Relaxed structures from a DFT study of these cases:
- S in place of one Rh atom in the top plane of the Rh(111) surface
- S in place of one Rh atom 2.2 Å below the Rh(111) surface
- S in place of one Rh atom 4.3 Å below the Rh(111) surface

They can include metastable forms, forms that only their symmetry keeps from distorting, and reference structures, such as a clean host or a free molecule. Many lattices were held, and may come from another functional. Learned potentials proposed many of the starting structures, and made any amorphous part.

A slab (53 Rh and 1 S atoms), relaxed in rev-vdW-DF2 with the first 18 atoms held:
54
Lattice="8.0755 0 0 -4.0377 6.9936 0 0 0 24.5" pbc="T T F"
Rh 1.346 0.777 5.5
Rh 4.038 0.777 5.5
Rh 6.73 0.777 5.5
Rh 0 3.108 5.5
Rh 2.692 3.108 5.5
Rh 5.384 3.108 5.5
Rh -1.346 5.439 5.5
Rh 1.346 5.439 5.5
Rh 4.038 5.439 5.5
Rh 0 0 7.698
Rh 2.692 0 7.698
Rh 5.384 0 7.698
Rh -1.346 2.331 7.698
Rh 1.346 2.331 7.698
Rh 4.038 2.331 7.698
Rh -2.692 4.662 7.698
Rh 0 4.662 7.698
Rh 2.692 4.662 7.698
Rh 0.006 1.556 9.871
Rh 2.694 1.554 9.877
Rh 5.382 1.554 9.894
Rh -1.347 3.883 9.874
Rh 1.345 3.886 9.874
Rh 4.034 3.893 9.875
Rh -2.691 6.217 9.876
Rh -0.001 6.21 9.87
Rh 2.691 6.218 9.869
Rh 1.35 0.779 12.088
Rh 4.04 0.774 12.082
Rh 6.728 0.788 12.081
Rh -0.003 3.106 12.087
Rh 2.692 3.106 12.092
Rh 5.374 3.115 12.072
Rh -1.346 5.439 12.089
Rh 1.348 5.444 12.083
Rh 4.037 5.445 12.085
Rh 0.024 0.006 14.25
Rh 5.419 0 14.263
Rh 1.351 2.323 14.272
Rh 4.018 2.299 14.269
Rh 6.703 2.342 14.263
Rh -2.703 4.694 14.282
Rh -0.006 4.66 14.265
Rh 2.71 4.678 14.27
Rh -1.358 6.964 14.28
Rh 5.339 1.543 16.408
Rh -0.07 1.742 16.447
Rh 4.01 3.777 16.382
Rh 1.375 3.935 16.42
Rh -1.399 3.965 16.399
Rh 0.123 6.188 16.396
Rh 2.623 1.374 16.493
Rh 2.866 6.191 16.481
S -3.141 6.966 17.369

A slab (53 Rh and 1 S atoms), relaxed in rev-vdW-DF2 with the first 18 atoms held:
54
Lattice="8.0755 0 0 -4.0377 6.9936 0 0 0 24.5" pbc="T T F"
Rh 1.346 0.777 5.5
Rh 4.038 0.777 5.5
Rh 6.73 0.777 5.5
Rh 0 3.108 5.5
Rh 2.692 3.108 5.5
Rh 5.384 3.108 5.5
Rh -1.346 5.439 5.5
Rh 1.346 5.439 5.5
Rh 4.038 5.439 5.5
Rh 0 0 7.698
Rh 2.692 0 7.698
Rh 5.384 0 7.698
Rh -1.346 2.331 7.698
Rh 1.346 2.331 7.698
Rh 4.038 2.331 7.698
Rh -2.692 4.662 7.698
Rh 0 4.662 7.698
Rh 2.692 4.662 7.698
Rh 5.384 1.548 9.887
Rh 0.004 1.555 9.867
Rh 2.692 1.554 9.869
Rh -1.347 3.882 9.872
Rh 1.346 3.883 9.872
Rh 4.036 3.887 9.874
Rh -2.692 6.215 9.877
Rh -0.005 6.206 9.876
Rh 2.695 6.213 9.877
Rh 1.348 0.783 12.078
Rh 4.043 0.78 12.07
Rh 6.728 0.789 12.079
Rh -0.007 3.11 12.081
Rh 2.696 3.11 12.085
Rh 5.376 3.121 12.092
Rh -1.351 5.439 12.092
Rh 1.346 5.444 12.087
Rh 4.038 5.441 12.091
Rh 2.698 0.005 14.246
Rh 0.008 0.029 14.251
Rh 5.405 0.003 14.257
Rh 1.351 2.331 14.267
Rh 4.033 2.303 14.265
Rh 6.712 2.352 14.262
Rh -2.708 4.716 14.337
Rh -0.001 4.665 14.266
Rh 2.684 4.663 14.262
Rh 2.624 1.431 16.411
Rh 5.395 1.508 16.412
Rh -0.022 1.625 16.406
Rh 1.311 3.863 16.432
Rh 0.078 6.225 16.391
Rh 2.758 6.227 16.442
Rh 3.913 3.704 16.468
Rh -1.315 3.902 16.468
S -2.995 5.632 16.548

A slab (53 Rh and 1 S atoms), relaxed in rev-vdW-DF2 with the first 18 atoms held:
54
Lattice="8.0755 0 0 -4.0377 6.9936 0 0 0 24.5" pbc="T T F"
Rh 1.346 0.777 5.5
Rh 4.038 0.777 5.5
Rh 6.73 0.777 5.5
Rh 0 3.108 5.5
Rh 2.692 3.108 5.5
Rh 5.384 3.108 5.5
Rh -1.346 5.439 5.5
Rh 1.346 5.439 5.5
Rh 4.038 5.439 5.5
Rh 0 0 7.698
Rh 2.692 0 7.698
Rh 5.384 0 7.698
Rh -1.346 2.331 7.698
Rh 1.346 2.331 7.698
Rh 4.038 2.331 7.698
Rh -2.692 4.662 7.698
Rh 0 4.662 7.698
Rh 2.692 4.662 7.698
Rh -0.002 1.553 9.877
Rh 2.693 1.554 9.874
Rh 5.383 1.555 9.876
Rh -1.35 3.881 9.871
Rh 1.351 3.883 9.868
Rh 4.038 3.885 9.874
Rh -2.688 6.214 9.871
Rh 0.001 6.222 9.871
Rh 2.692 6.219 9.877
Rh 1.352 0.778 12.085
Rh 4.033 0.793 12.088
Rh 6.719 0.783 12.082
Rh 0.013 3.113 12.07
Rh 2.714 3.095 12.093
Rh 5.367 3.104 12.088
Rh -1.332 5.431 12.076
Rh 1.348 5.426 12.07
Rh 4.04 5.434 12.085
Rh 1.373 2.338 14.233
Rh 2.699 4.634 14.233
Rh -2.685 4.678 14.241
Rh -1.357 6.979 14.241
Rh 5.352 0.005 14.261
Rh 6.708 2.356 14.261
Rh 0.018 4.652 14.254
Rh -4.037 6.993 14.285
S 4.7 1.947 15.33
Rh 0.015 1.519 16.433
Rh 2.687 1.539 16.379
Rh -1.313 3.91 16.448
Rh 1.365 3.874 16.38
Rh 4.048 3.895 16.379
Rh -2.671 6.204 16.419
Rh -0.005 6.175 16.449
Rh 2.73 6.22 16.433
Rh 5.573 1.445 17.2

A slab (53 Rh and 1 S atoms), relaxed in rev-vdW-DF2 with the first 18 atoms held:
54
Lattice="8.0755 0 0 -4.0377 6.9936 0 0 0 24.5" pbc="T T F"
Rh 1.346 0.777 5.5
Rh 4.038 0.777 5.5
Rh 6.73 0.777 5.5
Rh 0 3.108 5.5
Rh 2.692 3.108 5.5
Rh 5.384 3.108 5.5
Rh -1.346 5.439 5.5
Rh 1.346 5.439 5.5
Rh 4.038 5.439 5.5
Rh 0 0 7.698
Rh 2.692 0 7.698
Rh 5.384 0 7.698
Rh -1.346 2.331 7.698
Rh 1.346 2.331 7.698
Rh 4.038 2.331 7.698
Rh -2.692 4.662 7.698
Rh 0 4.662 7.698
Rh 2.692 4.662 7.698
Rh 0 1.555 9.876
Rh 2.692 1.553 9.872
Rh 5.383 1.555 9.872
Rh -1.344 3.887 9.88
Rh 1.346 3.883 9.871
Rh 4.037 3.884 9.872
Rh -2.691 6.217 9.876
Rh 0 6.217 9.873
Rh 2.69 6.215 9.873
Rh 1.359 0.784 12.085
Rh 4.05 0.785 12.07
Rh 6.722 0.781 12.086
Rh -0.002 3.109 12.093
Rh 2.702 3.106 12.061
Rh 5.379 3.105 12.078
Rh -1.346 5.446 12.095
Rh 1.342 5.431 12.085
Rh 4.039 5.427 12.087
Rh 6.689 2.336 14.24
Rh 5.381 4.643 14.243
Rh 1.351 6.982 14.245
Rh 2.715 0.029 14.265
Rh 1.339 2.338 14.272
Rh -0.015 4.662 14.274
Rh 2.694 4.653 14.252
Rh 4.03 6.99 14.273
S 3.651 2.25 14.844
Rh -0.063 1.525 16.423
Rh 5.368 1.546 16.4
Rh -1.373 3.872 16.392
Rh 1.316 3.9 16.435
Rh -2.742 6.202 16.417
Rh -0.009 6.206 16.42
Rh 2.67 6.215 16.42
Rh 4.025 3.904 16.456
Rh 2.587 1.499 16.643

A slab (53 Rh and 1 S atoms), relaxed in rev-vdW-DF2 with the first 18 atoms held:
54
Lattice="8.0755 0 0 -4.0377 6.9936 0 0 0 24.5" pbc="T T F"
Rh 1.346 0.777 5.5
Rh 4.038 0.777 5.5
Rh 6.73 0.777 5.5
Rh 0 3.108 5.5
Rh 2.692 3.108 5.5
Rh 5.384 3.108 5.5
Rh -1.346 5.439 5.5
Rh 1.346 5.439 5.5
Rh 4.038 5.439 5.5
Rh 0 0 7.698
Rh 2.692 0 7.698
Rh 5.384 0 7.698
Rh -1.346 2.331 7.698
Rh 1.346 2.331 7.698
Rh 4.038 2.331 7.698
Rh -2.692 4.662 7.698
Rh 0 4.662 7.698
Rh 2.692 4.662 7.698
Rh 0.002 1.54 9.877
Rh 2.689 1.553 9.889
Rh 5.389 1.56 9.881
Rh -1.345 3.91 9.873
Rh 1.353 3.889 9.87
Rh 4.037 3.895 9.882
Rh -2.709 6.232 9.863
Rh 0.003 6.243 9.859
Rh 2.686 6.219 9.878
Rh 1.385 0.711 12.094
Rh 4.03 0.797 12.098
Rh 6.727 0.752 12.09
Rh 0.056 3.007 12.091
Rh 2.712 3.098 12.092
Rh 5.383 3.129 12.101
S -1.099 4.96 12.094
Rh 1.319 5.452 12.079
Rh 4.018 5.456 12.087
Rh 2.691 0.01 14.311
Rh 5.372 0.001 14.27
Rh 1.362 2.318 14.28
Rh 4.04 2.337 14.276
Rh 6.725 2.325 14.291
Rh -2.701 4.682 14.305
Rh -0.019 4.665 14.288
Rh 2.683 4.658 14.27
Rh -4.033 6.991 14.264
Rh 0.002 1.553 16.431
Rh 5.379 1.551 16.431
Rh -1.347 3.881 16.45
Rh 1.354 3.878 16.448
Rh 4.022 3.884 16.44
Rh 0.004 6.211 16.442
Rh 2.691 6.215 16.425
Rh 2.69 1.575 16.452
Rh -2.694 6.218 16.45

A slab (53 Rh and 1 S atoms), relaxed in rev-vdW-DF2 with the first 18 atoms held:
54
Lattice="8.0755 0 0 -4.0377 6.9936 0 0 0 24.5" pbc="T T F"
Rh 1.346 0.777 5.5
Rh 4.038 0.777 5.5
Rh 6.73 0.777 5.5
Rh 0 3.108 5.5
Rh 2.692 3.108 5.5
Rh 5.384 3.108 5.5
Rh -1.346 5.439 5.5
Rh 1.346 5.439 5.5
Rh 4.038 5.439 5.5
Rh 0 0 7.698
Rh 2.692 0 7.698
Rh 5.384 0 7.698
Rh -1.346 2.331 7.698
Rh 1.346 2.331 7.698
Rh 4.038 2.331 7.698
Rh -2.692 4.662 7.698
Rh 0 4.662 7.698
Rh 2.692 4.662 7.698
Rh 5.387 1.547 9.879
Rh 0.001 1.554 9.883
Rh 2.701 1.555 9.891
Rh -1.33 3.887 9.873
Rh 1.351 3.892 9.891
Rh 4.028 3.879 9.868
Rh -2.682 6.229 9.872
Rh 0.032 6.235 9.865
Rh 2.687 6.223 9.879
S -1.795 5.188 11.896
Rh 4.033 0.746 12.101
Rh 1.37 0.787 12.108
Rh 6.728 0.776 12.094
Rh 0.023 3.121 12.108
Rh 2.674 3.097 12.098
Rh 5.369 3.065 12.092
Rh 1.314 5.45 12.101
Rh 3.989 5.447 12.092
Rh 0.02 0.007 14.283
Rh 2.716 0.005 14.315
Rh 5.388 0.002 14.268
Rh -1.329 2.344 14.283
Rh 1.357 2.337 14.279
Rh 4.042 2.335 14.274
Rh -2.652 4.685 14.29
Rh 0.016 4.679 14.315
Rh 2.696 4.663 14.274
Rh 0.016 1.563 16.434
Rh 5.395 1.562 16.43
Rh -1.336 3.892 16.447
Rh 4.042 3.887 16.442
Rh -2.68 6.221 16.447
Rh 2.704 6.222 16.43
Rh 2.71 1.583 16.45
Rh 1.381 3.886 16.45
Rh 0.016 6.225 16.457
